Relaxed crystal structures

NaTlSe2 (I-42d), relaxed in r2SCAN+rVV10:
{"group": "I-42d", "cell": {"a": 6.89, "c": 10.374}, "sites": [["Na", "4a", 0, 0, 0], ["Tl", "4b", 0, 0, 0.5], ["Se", "8d", 0.2755, 0.25, 0.125]]}

NaLiTl2Se4 (I-4), relaxed in r2SCAN+rVV10:
{"group": "I-4", "cell": {"a": 6.288, "c": 11.823}, "sites": [["Li", "2a", 0, 0, 0], ["Na", "2c", 0, 0.5, 0.25], ["Tl", "2b", 0, 0, 0.5], ["Tl", "2d", 0, 0.5, 0.75], ["Se", "8g", 0.2529, 0.2339, 0.1168]]}

Na2TlGaSe4 (I-4), relaxed in r2SCAN+rVV10:
{"group": "I-4", "cell": {"a": 6.755, "c": 9.926}, "sites": [["Na", "2a", 0, 0, 0], ["Na", "2c", 0, 0.5, 0.25], ["Ga", "2b", 0, 0, 0.5], ["Tl", "2d", 0, 0.5, 0.75], ["Se", "8g", 0.2908, 0.2689, 0.116]]}

NaTlSe2 (I4/mcm), relaxed in r2SCAN+rVV10:
{"group": "I4/mcm", "cell": {"a": 7.682, "c": 6.928}, "sites": [["Na", "4a", 0, 0, 0.25], ["Tl", "4b", 0, 0.5, 0.25], ["Se", "8h", 0.1892, 0.6892, 0]]}

K2TlVSe4 (I-42m), relaxed in r2SCAN+rVV10:
{"group": "I-42m", "cell": {"a": 7.831, "c": 7.69}, "sites": [["K", "4c", 0, 0.5, 0], ["Tl", "2b", 0, 0, 0.5], ["V", "2a", 0, 0, 0], ["Se", "8i", 0.1647, 0.1647, 0.1797]]}

Na2TlBSe4 (I-4), relaxed in r2SCAN:
{"group": "I-4", "cell": {"a": 6.538, "c": 9.694}, "sites": [["Na", "2a", 0, 0, 0], ["Na", "2c", 0, 0.5, 0.25], ["B", "2b", 0, 0, 0.5], ["Tl", "2d", 0, 0.5, 0.75], ["Se", "8g", 0.3145, 0.2994, 0.1078]]}

NaTl2VSe4 (I-42m), relaxed in r2SCAN+rVV10:
{"group": "I-42m", "cell": {"a": 7.821, "c": 7.142}, "sites": [["Tl", "4c", 0, 0.5, 0], ["Na", "2b", 0, 0, 0.5], ["V", "2a", 0, 0, 0], ["Se", "8i", 0.1703, 0.1703, 0.1807]]}

NaTl2VSe4 (I-4), relaxed in r2SCAN+rVV10:
{"group": "I-4", "cell": {"a": 7.808, "c": 7.835}, "sites": [["V", "2a", 0, 0, 0], ["Tl", "2b", 0, 0, 0.5], ["Na", "2c", 0, 0.5, 0.25], ["Tl", "2d", 0, 0.5, 0.75], ["Se", "8g", 0.1552, 0.1817, 0.1665]]}

NaTl2VSe4 (I-42m), relaxed in r2SCAN+rVV10:
{"group": "I-42m", "cell": {"a": 8.167, "c": 6.943}, "sites": [["V", "2a", 0, 0, 0], ["Na", "2b", 0, 0, 0.5], ["Tl", "4d", 0, 0.5, 0.25], ["Se", "8i", 0.1658, 0.1658, 0.1787]]}
